Relaxed point defects in Cd2ZnS3 (Imm2)

Each is one defect in a periodic cell, named by the atoms that it adds and removes. Nearby atoms may have rearranged, and its site needn't be the most stable one. Unless it was free, the lattice is the bulk crystal's, which may come from another functional.

Cd in place of one S atom (Cd17S23Zn8, charge -1, atomic moments summing to 0.5 μB), loosely relaxed in r2SCAN:
48
Lattice="8.0262 0 -5.7425 -8.0262 0 -5.7425 0 12.1181 0" pbc="T T T"
Cd -0.009 4.033 -11.417
S 1.992 7.826 -10.045
S -2.077 8.098 -9.908
S 1.855 3.904 -9.69
Cd 2.055 10.011 -8.815
Zn 1.901 5.97 -8.611
Zn -2.108 6.141 -8.623
Cd -2.103 2.243 -8.54
Cd -1.927 10.285 -8.543
Cd 1.686 1.663 -8.128
S -0.108 6.116 -7.374
S -4.073 5.99 -7.289
S 3.903 6.153 -7.328
S -4.262 1.998 -7.096
S 0.15 9.928 -7.098
S 4.027 10.315 -7.148
S 4.024 1.979 -7.02
S -3.927 10.226 -6.97
Cd -0.623 1.408 -6.49
Zn 1.256 11.797 -6.345
Cd -0.213 4 -5.988
Cd 3.85 4.16 -5.751
Cd -3.956 7.996 -5.761
Cd 3.981 8.164 -5.776
Zn -7.979 0.043 -5.749
Zn -4.073 0.115 -5.744
Zn 4.244 0.078 -5.706
Cd 7.933 8.054 -5.747
Cd -4.209 4.032 -5.585
Cd -0.006 7.9 -5.617
S -2.024 0.189 -4.58
S -6.026 0.018 -4.454
S 6.143 0.107 -4.42
S 1.819 4.219 -4.262
S 5.903 4.286 -4.276
S 2.32 12.008 -4.323
S -2.117 4.294 -4.184
S -2.027 8.037 -4.115
S 2.032 7.954 -4.136
Cd 1.849 2.043 -3.008
Cd -1.962 10.319 -2.987
Cd -2.097 2.113 -2.915
Zn 1.961 6.023 -2.825
Zn -2.079 6.109 -2.787
Cd 2.081 10.054 -2.735
S -0.05 6.036 -1.541
S -0.08 1.931 -1.366
S -0.021 10.233 -1.338

Cd in place of one S atom (Cd17S23Zn8, charge -3, atomic moments summing to 0.5 μB), relaxed in r2SCAN:
48
Lattice="8.0262 0 -5.7425 -8.0262 0 -5.7425 0 12.1181 0" pbc="T T T"
Cd -0.019 8.06 -11.469
S 2.078 4.144 -9.971
S 2.014 7.993 -9.947
S -2.01 8.099 -9.894
Cd -1.291 2.246 -8.598
Zn 1.949 6.038 -8.639
Zn -1.946 6.133 -8.62
Cd 1.965 10.185 -8.604
Cd -1.91 10.306 -8.535
Cd 1.631 2.002 -8.328
S -3.992 6.056 -7.366
S -0.002 5.996 -7.331
S 3.962 6.098 -7.339
S -4.037 1.908 -7.085
S 4.027 2.002 -7.015
S -4 10.211 -7.041
S 3.961 10.203 -6.978
S 0.048 10.2 -6.947
Zn 0.943 0.369 -6.377
Cd 0.087 3.484 -6.324
Cd -1.451 1.089 -6.034
Zn 7.936 0.007 -5.79
Cd -4.001 8.018 -5.762
Cd 0.003 7.97 -5.805
Zn -4.336 0.026 -5.736
Zn 4.131 0.087 -5.714
Cd -7.983 4.065 -5.724
Cd -3.933 4.052 -5.74
Cd 3.896 4.118 -5.695
Cd 3.993 8.033 -5.692
S -6.225 0.005 -4.481
S 6.059 0.113 -4.433
S 2.216 12.105 -4.371
S -1.892 4.206 -4.263
S 1.838 4.178 -4.258
S 5.977 4.315 -4.307
S -2.006 7.921 -4.194
S 1.976 7.935 -4.163
S -2.656 12.089 -4.073
Cd 2.03 2.056 -2.918
Zn -2.048 6.002 -2.854
Zn 1.991 6.003 -2.862
Cd 2.043 10.11 -2.882
Cd -2.073 2.143 -2.842
Cd -2.082 10.02 -2.822
S -0.014 6.077 -1.571
S -0.007 1.927 -1.379
S -0.018 10.194 -1.38

Zn in place of one S atom (Cd16S23Zn9, charge +2), relaxed in r2SCAN:
48
Lattice="8.0262 0 -5.7425 -8.0262 0 -5.7425 0 12.1181 0" pbc="T T T"
Zn 0 12.085 -11.472
S -1.934 4.119 -9.879
S 1.933 4.12 -9.88
S -1.986 7.949 -9.902
S 1.984 7.949 -9.901
Zn -2.516 6.064 -8.8
Zn 2.515 6.064 -8.802
Cd -2.027 1.862 -8.552
Cd 2.027 1.864 -8.553
Cd -2.042 10.148 -8.616
Cd 2.04 10.149 -8.614
Zn -0.001 4.958 -8.292
S -4.156 6.032 -7.256
S 4.154 6.034 -7.256
S -4.068 1.879 -7.081
S 4.068 1.881 -7.081
S -4.015 10.223 -7.062
S -0.001 10.23 -7.119
S 4.014 10.226 -7.062
S 0 1.928 -7.049
Cd -4.004 3.985 -5.753
Cd 4.003 3.987 -5.753
Cd -0.001 4.213 -5.802
Cd -4.046 8.096 -5.763
Cd 4.045 8.099 -5.763
Zn 0 0.015 -5.739
Zn -4.013 12.114 -5.712
Zn 4.012 12.117 -5.711
Cd 0 8.449 -5.428
S -6.022 12.097 -4.475
S -1.998 12.104 -4.483
S 1.997 12.103 -4.483
S 6.022 12.097 -4.476
S -2 4.16 -4.243
S 1.998 4.159 -4.242
S -2.066 7.957 -4.184
S 2.065 7.956 -4.183
Cd -1.973 1.974 -2.925
Cd 1.972 1.974 -2.925
Zn -1.945 6.033 -2.887
Zn 1.944 6.033 -2.886
Cd -2.018 10.168 -2.85
Cd 2.016 10.167 -2.849
S 0 6.071 -1.605
S 0 1.867 -1.339
S -0.001 10.178 -1.321
Cd -0.001 4.047 -0.141
Cd -0.001 8.029 -0.011

Zn in place of one S atom (Cd16S23Zn9, charge +4), relaxed in r2SCAN:
48
Lattice="8.0262 0 -5.7425 -8.0262 0 -5.7425 0 12.1181 0" pbc="T T T"
Zn 0 12.108 -11.482
S -1.974 7.984 -9.924
S 1.974 7.984 -9.924
S -1.949 4.148 -9.839
S 1.946 4.15 -9.837
Zn -2.62 6.133 -8.891
Zn 2.614 6.135 -8.885
Zn -0.002 3.739 -8.763
Cd -2.261 1.756 -8.596
Cd 2.258 1.758 -8.597
Cd -2.05 10.135 -8.609
Cd 2.051 10.135 -8.608
S -4.157 6.123 -7.257
S 4.156 6.123 -7.257
S -0.002 2.094 -7.189
S -4.021 10.281 -7.092
S 0.001 10.294 -7.147
S 4.022 10.28 -7.091
S -4.094 1.895 -6.975
S 4.09 1.895 -6.975
Cd -3.901 4.076 -5.87
Cd 3.901 4.077 -5.869
Cd -4.054 8.193 -5.761
Cd 4.055 8.192 -5.761
Zn 0 12.044 -5.677
Zn -4.006 12.084 -5.674
Zn 4.005 12.085 -5.675
Cd 0.001 8.553 -5.411
Cd -0.002 3.677 -5.237
S 1.98 0.05 -4.488
S -1.981 0.051 -4.488
S -6.03 12.07 -4.488
S 6.029 12.07 -4.489
S -2.069 8.012 -4.211
S 2.071 8.012 -4.212
S -2.12 4.182 -4.123
S 2.117 4.182 -4.125
Zn -1.939 6.146 -2.875
Zn 1.94 6.147 -2.876
Cd -2.002 10.196 -2.855
Cd 2.003 10.194 -2.855
Cd -2.001 1.948 -2.833
Cd 1.998 1.947 -2.835
S 0.001 6.166 -1.628
S -0.001 1.914 -1.304
S 0 10.23 -1.334
Cd 0 4.142 -0.252
Cd 0.001 8.102 -0.017

Zn in place of one S atom (Cd16S23Zn9, charge -2), loosely relaxed in r2SCAN:
48
Lattice="8.0262 0 -5.7425 -8.0262 0 -5.7425 0 12.1181 0" pbc="T T T"
Cd -0.009 8.039 -11.465
S 2.025 7.993 -9.966
S -2.031 8.051 -9.95
Cd 1.414 1.897 -8.886
Cd -1.429 2.189 -8.853
Zn 1.954 6.047 -8.667
Zn -2.001 6.093 -8.669
Cd 1.987 10.198 -8.661
Cd -1.92 10.262 -8.657
S -0.03 6.111 -7.394
S -3.954 6.052 -7.324
S 3.895 6.098 -7.305
S -3.691 1.898 -7.201
S 3.683 1.861 -7.196
S 3.952 10.195 -7.056
S -3.864 10.162 -7.03
S 0.041 10.162 -7.046
Zn 0.001 1.9 -6.709
Zn -3.858 0.038 -5.799
Zn 3.958 0.036 -5.769
Cd -3.895 3.992 -5.79
Cd 3.8 3.996 -5.839
Cd -0.001 8.017 -5.771
Cd -0.195 4.106 -5.713
Cd -3.955 8.002 -5.716
Cd 3.956 8.052 -5.71
Zn 0.198 12.038 -5.616
S -5.936 12.047 -4.66
S 6.005 0.052 -4.583
S 5.894 4.292 -4.407
S -1.985 12.068 -4.374
S -5.968 4.173 -4.313
S 2.153 12.003 -4.269
S 1.95 4.159 -4.115
S -1.979 7.94 -4.147
S 1.975 7.943 -4.147
S -2.119 4.189 -3.99
Cd -2.155 1.942 -2.802
Cd 2.152 1.983 -2.819
Zn 2.054 6.039 -2.819
Cd -2.066 10.104 -2.841
Zn -2.081 6.093 -2.741
Cd 2.106 10.036 -2.732
S 0.004 6.099 -1.589
S 0.006 1.911 -1.378
S -0.01 10.168 -1.352
Zn 0.004 12.105 -0.062
Cd -0.003 4.091 -0.039

Zn in place of one S atom (Cd16S23Zn9, charge -4), relaxed in r2SCAN:
48
Lattice="8.0262 0 -5.7425 -8.0262 0 -5.7425 0 12.1181 0" pbc="T T T"
Cd -0.029 8.069 -11.459
S 2.079 4.174 -9.961
S 1.994 7.965 -9.925
S -1.983 8.102 -9.835
Cd -1.209 2.135 -8.752
Zn 1.903 6.027 -8.585
Zn -1.904 6.088 -8.6
Cd 1.857 10.113 -8.53
Cd -1.906 10.375 -8.496
Cd 1.571 1.999 -8.368
S -3.946 6.068 -7.323
S 3.947 6.111 -7.316
S -0.009 5.873 -7.246
S 3.99 1.954 -7.112
S -4.012 10.191 -7.022
S 3.945 10.165 -7.049
S -4.082 1.897 -6.915
S 0.009 10.422 -6.858
Zn -1.65 1.247 -6.349
Zn 0.707 0.688 -6.214
Cd 0.065 3.339 -6.153
Cd 0.018 8.047 -5.944
Zn 4.05 0.041 -5.798
Cd -7.98 4.06 -5.718
Cd -3.893 4.094 -5.674
Cd 3.88 4.069 -5.746
Cd -3.977 8.02 -5.704
Cd 4.027 8.036 -5.654
Zn -4.286 12.078 -5.637
S 5.997 12.113 -4.584
S 2.191 0.001 -4.37
S -6.198 12.032 -4.435
S 5.957 4.31 -4.339
S -2.365 12.113 -4.304
S -1.882 4.221 -4.173
S 1.931 4.19 -4.161
S -1.952 7.935 -4.189
S 1.968 7.937 -4.18
Cd 2.094 2.042 -2.875
Cd -2.046 2.076 -2.876
Cd -2.085 10.08 -2.878
Cd 2.054 10.106 -2.895
Zn -2.044 6.039 -2.814
Zn 2.043 6.04 -2.825
S 0.011 6.088 -1.553
S 0.012 1.91 -1.368
S -0.014 10.179 -1.404
Zn -0.057 12.093 -0.047

Zn in place of one S atom (Cd16S23Zn9, charge +3, atomic moments summing to 0.5 μB), relaxed in r2SCAN:
48
Lattice="8.0262 0 -5.7425 -8.0262 0 -5.7425 0 12.1181 0" pbc="T T T"
S -1.982 7.955 -9.907
S 1.979 7.955 -9.906
S -1.905 4.129 -9.806
S 1.906 4.128 -9.808
Zn -2.608 6.093 -8.851
Zn 2.603 6.092 -8.85
Cd -2.155 1.781 -8.591
Cd 2.156 1.781 -8.59
Cd -2.042 10.133 -8.613
Cd 2.04 10.134 -8.612
Zn 0 4.21 -8.348
S 0 1.974 -7.174
S -4.175 6.076 -7.24
S 4.173 6.076 -7.241
S -4.017 10.252 -7.084
S -0.001 10.285 -7.128
S 4.015 10.254 -7.084
S -4.095 1.893 -7.041
S 4.096 1.895 -7.041
Cd -3.969 4.025 -5.795
Cd 3.969 4.026 -5.794
Cd -4.055 8.155 -5.757
Cd 4.052 8.155 -5.759
Zn 0 0.021 -5.724
Zn -4.007 12.104 -5.708
Zn 4.007 12.105 -5.708
Cd 0.001 4.094 -5.627
Cd -0.001 8.533 -5.412
S -1.989 0.023 -4.496
S 1.989 0.023 -4.495
S -6.021 12.062 -4.498
S 6.021 12.062 -4.498
S -2.046 4.18 -4.196
S 2.047 4.18 -4.195
S -2.066 7.99 -4.198
S 2.065 7.989 -4.199
Cd -1.964 1.975 -2.899
Cd 1.964 1.974 -2.898
Zn -1.938 6.093 -2.879
Zn 1.936 6.093 -2.879
Cd -2.01 10.191 -2.858
Cd 2.009 10.19 -2.859
S -0.001 6.1 -1.61
S 0 1.897 -1.316
S 0 10.198 -1.331
Cd 0 4.088 -0.156
Cd -0.001 8.055 -0.015
Zn 0 12.095 -0.001

Zn in place of one S atom (Cd16S23Zn9, charge -1, atomic moments summing to 0.5 μB), relaxed in r2SCAN:
48
Lattice="8.0262 0 -5.7425 -8.0262 0 -5.7425 0 12.1181 0" pbc="T T T"
Cd -0.004 8.037 -11.469
S -2.005 8.011 -9.924
S 1.997 8.004 -9.925
Cd -1.445 2.034 -8.93
Cd 1.44 2.01 -8.937
Cd 1.972 10.223 -8.651
Zn 1.962 6.049 -8.639
Zn -1.989 6.054 -8.643
Cd -1.947 10.225 -8.644
S -0.014 6.015 -7.339
S -3.956 6.077 -7.319
S 3.939 6.083 -7.323
S -3.653 1.884 -7.203
S 3.657 1.88 -7.204
S 3.938 10.177 -7.054
S -3.913 10.174 -7.046
S 0.014 10.258 -7.025
Zn 0.002 1.915 -6.74
Zn -3.9 0.035 -5.806
Zn 3.936 0.034 -5.808
Cd -3.904 4 -5.833
Cd 3.878 4.002 -5.841
Cd -0.002 8.036 -5.819
Cd -4.002 8.023 -5.704
Cd 3.995 8.03 -5.705
Cd -0.025 4.095 -5.526
Zn 0.027 12.061 -5.459
S -5.963 12.09 -4.633
S 5.986 12.095 -4.621
S 5.939 4.227 -4.356
S -5.963 4.221 -4.349
S -2.053 12.061 -4.328
S 2.094 12.055 -4.321
S -1.981 7.948 -4.196
S 1.976 7.951 -4.194
S -2.098 4.165 -4.05
S 2.067 4.164 -4.063
Cd -2.164 1.963 -2.781
Cd 2.169 1.969 -2.784
Zn -2.066 6.093 -2.805
Zn 2.058 6.09 -2.813
Cd -2.066 10.057 -2.811
Cd 2.09 10.053 -2.8
S -0.002 6.112 -1.619
S 0.003 1.92 -1.379
S 0.008 10.161 -1.364
Cd -0.01 4.119 -0.066
Zn 0.006 12.096 -0.084

Zn in place of one S atom (Cd16S23Zn9, charge -3, atomic moments summing to 0.5 μB), relaxed in r2SCAN:
48
Lattice="8.0262 0 -5.7425 -8.0262 0 -5.7425 0 12.1181 0" pbc="T T T"
Cd -0.004 8.045 -11.463
S -2.025 8.038 -9.95
S 2.018 8.041 -9.949
Cd -1.489 2.074 -8.866
Cd 1.495 2.081 -8.866
Zn -1.971 6.072 -8.675
Zn 1.955 6.075 -8.672
Cd -1.918 10.257 -8.636
Cd 1.936 10.265 -8.642
S -0.01 6.058 -7.392
S -3.921 6.09 -7.321
S 3.91 6.085 -7.323
S -3.739 1.877 -7.188
S 3.748 1.868 -7.188
S -3.893 10.167 -7.039
S 0.011 10.177 -7.008
S 3.905 10.166 -7.038
Zn 0.003 1.842 -6.858
Zn -3.9 0.033 -5.789
Zn 3.924 0.03 -5.782
Cd -3.821 3.995 -5.829
Cd 3.808 3.988 -5.831
Cd -0.003 7.991 -5.801
Cd -0.002 3.987 -5.72
Cd -3.958 8.025 -5.697
Cd 3.95 8.02 -5.698
Zn 0.002 12.096 -5.578
S -5.96 12.102 -4.634
S 5.978 12.092 -4.629
S -5.917 4.276 -4.401
S 5.903 4.266 -4.395
S -2.062 12.03 -4.314
S 2.07 12.037 -4.322
S -1.971 7.939 -4.143
S 1.966 7.942 -4.141
S -2.025 4.171 -4.046
S 2.019 4.175 -4.043
Cd -2.129 1.959 -2.783
Cd 2.138 1.964 -2.783
Zn -2.072 6.06 -2.776
Zn 2.063 6.064 -2.775
Cd -2.089 10.071 -2.783
Cd 2.104 10.079 -2.787
S -0.005 6.105 -1.585
S 0.004 1.91 -1.357
S 0.008 10.166 -1.359
Zn 0.007 12.099 -0.052
Cd -0.008 4.088 -0.032

One interstitial Zn atom (Cd32S48Zn17, charge +2), loosely relaxed in r2SCAN:
97
Lattice="8.0262 0 -11.4851 8.0262 0 11.4851 8.0262 -12.1181 0" pbc="T T T"
Zn 16.032 -12.093 -11.482
S 14.044 -8.002 -9.941
S 10.1 -4.119 -9.881
Cd 14.057 -10.161 -8.597
Cd 9.865 -1.789 -8.605
Zn 12.038 -3.995 -8.541
S 12.039 -6.022 -7.32
S 12.041 -10.196 -7.066
S 16.058 -10.222 -7.06
S 12.04 -2.056 -7.141
S 7.967 -1.923 -7.025
Zn 12.042 -12.11 -5.723
Zn 16.034 -12.113 -5.712
Cd 16.062 -8.07 -5.729
Cd 7.996 -4.102 -5.719
Zn 12.032 -0.003 -5.706
Cd 12.035 -8.133 -5.627
Cd 12.042 -4.135 -5.465
S 14.04 -12.096 -4.463
S 10.035 -0.046 -4.485
S 18.063 -7.988 -4.201
S 10.008 -7.938 -4.167
S 14.068 -7.946 -4.174
S 6 -4.159 -4.175
S 9.964 -4.141 -4.123
S 14.115 -4.144 -4.12
Cd 18.078 -10.163 -2.896
Cd 10.027 -10.127 -2.86
Cd 14.049 -10.128 -2.859
Zn 18.05 -6.085 -2.875
Cd 6.02 -1.965 -2.899
Zn 10.014 -6.056 -2.795
Zn 14.063 -6.07 -2.8
Cd 10.02 -1.956 -2.809
Cd 14.056 -1.953 -2.813
S 7.985 -6.081 -1.569
S 12.04 -6.053 -1.581
S 16.082 -6.083 -1.563
S 8.003 -10.214 -1.351
S 16.075 -10.216 -1.352
S 12.038 -10.187 -1.331
S 20.064 -10.234 -1.332
S 4.012 -1.867 -1.347
S 7.989 -1.896 -1.298
S 12.039 -1.925 -1.294
S 16.089 -1.899 -1.305
Cd 4.014 -4.079 -0.198
Zn 12.045 -12.085 -0.004
Zn 16.072 -12.088 0.011
Cd 8.029 -8.078 0.003
Cd 16.048 -8.083 0.005
Cd 20.063 -8.085 0.004
Cd 12.033 -8.035 0.008
Cd 8.095 -4.078 -0.046
Cd 12.039 -4.093 0.035
Cd 15.978 -4.075 -0.045
Zn 12.038 -0.004 0.021
S 10.031 -12.048 1.245
S 18.061 -12.115 1.278
S 14.048 -12.048 1.251
S 14.045 0.001 1.276
S 10.029 -7.951 1.545
S 14.043 -7.958 1.54
S 18.058 -7.998 1.546
S 5.95 -4.126 1.605
S 10.014 -4.143 1.57
S 14.061 -4.148 1.572
Cd 18.05 -10.157 2.892
Cd 10.028 -10.09 2.883
Cd 14.045 -10.09 2.888
Zn 6.141 -6.166 2.895
Zn 17.925 -6.153 2.884
Zn 10.052 -6.06 2.891
Zn 14.022 -6.073 2.887
Cd 10.069 -1.963 2.875
Cd 14.008 -1.965 2.873
Cd 6.187 -1.796 2.876
S 8.06 -6.073 4.176
S 12.038 -6.078 4.153
S 16.012 -6.074 4.175
S 12.035 -10.257 4.411
S 16.046 -10.215 4.425
S 12.04 -1.913 4.446
S 8.083 -1.922 4.458
Cd 12.036 -8.071 5.735
Cd 12.039 -4.099 5.747
Zn 16.067 -12.107 5.766
Cd 16.041 -8.065 5.763
Cd 8.052 -4.1 5.766
S 18.063 -12.092 7.018
S 6.011 -0.045 6.996
S 14.035 -7.99 7.285
S 10.049 -4.16 7.31
Cd 14.026 -10.165 8.59
Zn 14.033 -6.086 8.61
Cd 10.033 -1.963 8.581
S 12.032 -6.122 9.876

One interstitial Cd atom (Cd33S48Zn16, charge +2), loosely relaxed in r2SCAN:
97
Lattice="8.0262 0 -11.4851 8.0262 0 11.4851 8.0262 -12.1181 0" pbc="T T T"
S 14.041 -8.015 -9.971
S 9.982 -4.136 -9.988
Cd 14.054 -10.17 -8.622
Cd 9.857 -1.779 -8.617
Cd 12.036 -3.954 -8.55
S 12.033 -6.138 -7.292
S 12.04 -10.223 -7.094
S 16.055 -10.221 -7.084
S 12.038 -1.923 -7.065
S 7.965 -1.917 -7.041
Cd 8.002 -4.103 -5.752
Zn 16.039 -12.104 -5.724
Cd 16.062 -8.068 -5.749
Cd 12.041 -8.199 -5.613
Cd 12.038 -4.151 -5.475
S 14.038 -12.101 -4.485
S 10.033 -0.008 -4.49
S 10.001 -7.969 -4.188
S 14.077 -7.968 -4.185
S 18.063 -7.978 -4.221
S 6.007 -4.155 -4.203
S 9.961 -4.142 -4.146
S 14.115 -4.143 -4.146
Cd 10.023 -10.147 -2.867
Cd 14.056 -10.149 -2.868
Cd 18.068 -10.137 -2.896
Cd 6.017 -1.969 -2.919
Cd 10.029 -1.941 -2.852
Cd 14.047 -1.943 -2.854
Zn 10.017 -6.078 -2.842
Zn 14.056 -6.076 -2.836
S 8.001 -6.085 -1.606
S 12.036 -6.05 -1.616
S 16.074 -6.083 -1.604
S 8.007 -10.208 -1.356
S 16.071 -10.212 -1.354
S 4.011 -1.876 -1.368
S 12.039 -10.191 -1.349
S 20.064 -10.23 -1.348
S 7.999 -1.883 -1.344
S 12.039 -1.925 -1.328
S 16.076 -1.885 -1.347
Cd 4.014 -4.081 -0.213
Cd 8.155 -4.066 -0.119
Cd 15.916 -4.065 -0.116
Zn 12.033 -12.093 -0.031
Zn 16.072 -12.096 -0.009
Cd 8.031 -8.064 -0.016
Cd 16.044 -8.067 -0.018
Cd 20.065 -8.071 -0.033
Cd 12.038 -8.032 -0.023
Cd 12.039 -4.091 -0.001
Zn 12.038 -0.007 -0.007
S 10.03 -12.053 1.226
S 14.041 -12.055 1.225
S 14.043 -0.006 1.249
S 10.034 -0.005 1.253
S 10.034 -7.958 1.515
S 14.042 -7.955 1.516
S 18.06 -8.014 1.511
S 6.067 -4.144 1.502
S 10.028 -4.14 1.543
S 14.046 -4.142 1.546
Zn 17.916 -6.172 2.844
Zn 10.054 -6.065 2.85
Cd 18.053 -10.167 2.863
Cd 10.027 -10.093 2.863
Cd 14.048 -10.093 2.86
Zn 6.151 -6.18 2.859
Zn 14.019 -6.066 2.857
Cd 10.067 -1.965 2.854
Cd 14.011 -1.964 2.853
Cd 6.192 -1.783 2.867
S 8.066 -6.079 4.146
S 12.034 -6.067 4.123
S 16.01 -6.078 4.145
S 12.039 -10.215 4.388
S 16.049 -10.218 4.395
S 8.085 -1.916 4.442
S 12.039 -1.924 4.422
Cd 16.041 -8.069 5.734
Cd 12.035 -8.041 5.719
Cd 8.047 -4.103 5.731
Cd 12.04 -4.101 5.723
Zn 12.037 -0.009 5.737
Zn 16.076 -12.099 5.753
Zn 12.048 -12.03 5.81
S 18.068 -12.1 7.002
S 6.031 -0.008 6.994
S 14.038 -7.983 7.26
S 10.042 -4.154 7.28
Cd 14.034 -10.138 8.59
Zn 10.027 -6.07 8.587
Zn 14.051 -6.078 8.581
Cd 10.033 -1.971 8.564
S 12.041 -6.111 9.844
Zn 16.03 -12.095 11.465

One Zn vacancy (Cd32S48Zn15, charge -2), relaxed in r2SCAN:
95
Lattice="8.0262 0 -11.4851 8.0262 0 11.4851 8.0262 -12.1181 0" pbc="T T T"
S 14.063 -7.967 -9.923
S 10.017 -4.152 -9.923
Cd 14.03 -10.21 -8.665
Cd 10.05 -1.909 -8.666
Zn 10.034 -6.054 -8.603
Zn 14.045 -6.064 -8.603
S 12.04 -6.06 -7.329
S 16.053 -10.209 -7.097
S 8.027 -1.911 -7.097
S 12.045 -10.202 -7.045
S 12.036 -1.917 -7.045
Cd 16.054 -8.055 -5.766
Cd 8.027 -4.064 -5.766
Zn 8.027 -0.001 -5.768
Cd 12.034 -8.039 -5.723
Cd 12.047 -4.08 -5.724
S 6.026 -0.001 -4.48
S 10.028 0 -4.48
S 10.039 -7.977 -4.171
S 14.058 -7.963 -4.197
S 18.05 -7.964 -4.196
S 6.031 -4.155 -4.197
S 10.023 -4.156 -4.197
S 14.041 -4.142 -4.171
Cd 14.037 -10.141 -2.875
Cd 18.073 -10.142 -2.873
Cd 6.008 -1.978 -2.873
Cd 10.044 -1.978 -2.875
Cd 9.941 -10.148 -2.784
Zn 6.025 -6.06 -2.846
Zn 10.024 -6.063 -2.848
Zn 14.055 -6.055 -2.848
Zn 18.054 -6.059 -2.847
Cd 14.141 -1.971 -2.784
S 8.027 -6.051 -1.578
S 12.04 -6.06 -1.585
S 16.053 -6.069 -1.578
S 12.052 -10.215 -1.329
S 16.054 -10.21 -1.331
S 20.057 -10.22 -1.327
S 4.025 -1.9 -1.328
S 8.027 -1.91 -1.33
S 12.029 -1.904 -1.33
S 8.029 -10.283 -1.235
S 16.053 -1.837 -1.235
Cd 8.027 -8.121 -0.049
Cd 12.014 -8.059 0.009
Cd 20.093 -8.063 0.009
Cd 16.054 -8.046 0.017
Cd 3.988 -4.057 0.009
Cd 8.027 -4.074 0.016
Cd 12.066 -4.061 0.009
Cd 16.054 -3.999 -0.049
Zn 8.026 0 0.013
Zn 12.029 -12.114 0.072
Zn 12.051 -0.006 0.072
S 2.061 0.001 1.255
S 6.054 0 1.287
S 9.999 -0.001 1.287
S 13.993 -0.002 1.256
S 10.017 -7.965 1.561
S 14.038 -7.979 1.557
S 18.069 -7.979 1.558
S 14.063 -4.154 1.561
S 6.012 -4.14 1.558
S 10.042 -4.14 1.557
Cd 10.05 -10.208 2.82
Cd 14.031 -1.911 2.82
Cd 14.039 -10.151 2.894
Cd 18.07 -10.151 2.894
Zn 10.032 -6.062 2.882
Zn 14.047 -6.056 2.882
Cd 6.011 -1.969 2.894
Cd 10.042 -1.969 2.894
S 12.04 -6.06 4.155
S 16.053 -6.076 4.156
S 8.026 -6.043 4.156
S 12.036 -10.201 4.44
S 16.054 -10.209 4.44
S 8.027 -1.91 4.44
S 12.044 -1.919 4.44
Cd 12.048 -8.038 5.762
Cd 16.052 -8.044 5.781
Cd 8.028 -4.076 5.781
Cd 12.033 -4.081 5.761
Zn 4.039 0.001 5.769
Zn 8.027 -0.001 5.794
Zn 12.015 -0.002 5.769
S 6.02 0 7.047
S 10.034 -0.002 7.047
S 14.04 -7.976 7.317
S 10.04 -4.144 7.316
Cd 14.142 -10.148 8.702
Cd 9.939 -1.972 8.702
S 12.04 -6.06 9.903

One Cd vacancy (Cd31S48Zn16, charge -2), relaxed in r2SCAN:
95
Lattice="8.0262 0 -11.4851 8.0262 0 11.4851 8.0262 -12.1181 0" pbc="T T T"
S 14.237 -7.951 -10.018
S 10.029 -4.156 -9.931
Cd 14.073 -10.034 -8.691
Zn 14.032 -6.148 -8.655
Cd 10.029 -1.967 -8.613
S 12.026 -6.072 -7.339
S 12.072 -10.222 -7.086
S 16.045 -10.225 -7.073
S 8.017 -1.923 -7.062
S 12.039 -1.92 -7.057
Cd 16.041 -8.052 -5.763
Zn 12.032 -12.117 -5.727
Zn 20.063 -12.116 -5.725
Cd 12.022 -8.059 -5.745
Cd 8.014 -4.1 -5.733
Cd 12.029 -4.101 -5.738
Zn 8.017 0.001 -5.732
S 6.013 -0.012 -4.452
S 10.025 -0.012 -4.454
S 10.031 -7.991 -4.192
S 14.036 -7.978 -4.195
S 18.045 -7.977 -4.194
S 6.002 -4.157 -4.198
S 10.024 -4.158 -4.194
S 14.03 -4.147 -4.177
Cd 14.016 -10.139 -2.852
Cd 18.074 -10.139 -2.853
Cd 14.037 -1.961 -2.859
Cd 9.931 -10.127 -2.773
Zn 6.1 -6.078 -2.829
Zn 9.912 -6.078 -2.822
Zn 14.008 -6.072 -2.843
Zn 18.066 -6.069 -2.844
Cd 6.03 -2 -2.846
Cd 10.009 -1.998 -2.846
S 8.008 -6.207 -1.559
S 12.001 -6.085 -1.606
S 16.038 -6.078 -1.593
S 12.025 -10.203 -1.306
S 16.045 -10.228 -1.322
S 20.068 -10.2 -1.309
S 8.019 -1.967 -1.278
S 4.008 -1.921 -1.311
S 12.029 -1.919 -1.308
S 16.046 -1.919 -1.312
S 8.022 -10.094 -1.204
Zn 12.012 -12.115 0.021
Zn 20.081 -12.108 0.019
Zn 8.031 -12.045 -0.047
Cd 16.044 -8.058 0.02
Cd 8.016 -4.261 -0.036
Cd 4.028 -4.117 0.001
Cd 12.007 -4.117 0.001
Cd 16.042 -4.094 0.01
Zn 8.013 -0.028 0.012
Cd 11.864 -8.035 0.069
Cd 20.226 -8.034 0.069
S 10.024 -12.117 1.289
S 22.076 -12.114 1.281
S 6.009 -0.002 1.281
S 10.027 0.001 1.275
S 9.823 -7.954 1.463
S 14.001 -7.976 1.521
S 18.087 -7.975 1.52
S 6.021 -4.159 1.561
S 10.01 -4.157 1.557
S 14.029 -4.155 1.554
Cd 9.994 -10.031 2.796
Zn 10.012 -6.148 2.824
Cd 14.018 -10.128 2.876
Cd 18.073 -10.129 2.875
Zn 14.021 -6.083 2.881
Zn 18.048 -6.082 2.879
Cd 6.02 -1.994 2.866
Cd 10.018 -1.992 2.862
Cd 14.035 -1.964 2.866
S 12.019 -6.073 4.144
S 16.036 -6.08 4.141
S 8.012 -6.056 4.155
S 11.993 -10.223 4.399
S 16.046 -10.212 4.407
S 8.02 -1.914 4.432
S 12.024 -1.918 4.423
Cd 12.032 -8.061 5.741
Cd 12.025 -4.098 5.741
Zn 16.048 -12.116 5.766
Cd 16.041 -8.053 5.772
Cd 8.014 -4.098 5.755
S 14.04 -12.093 7.033
S 18.055 -12.092 7.031
S 14.024 -7.995 7.291
S 10.026 -4.147 7.305
Cd 10.026 -1.96 8.623
Cd 14.139 -10.128 8.714
S 12.048 -6.084 9.878
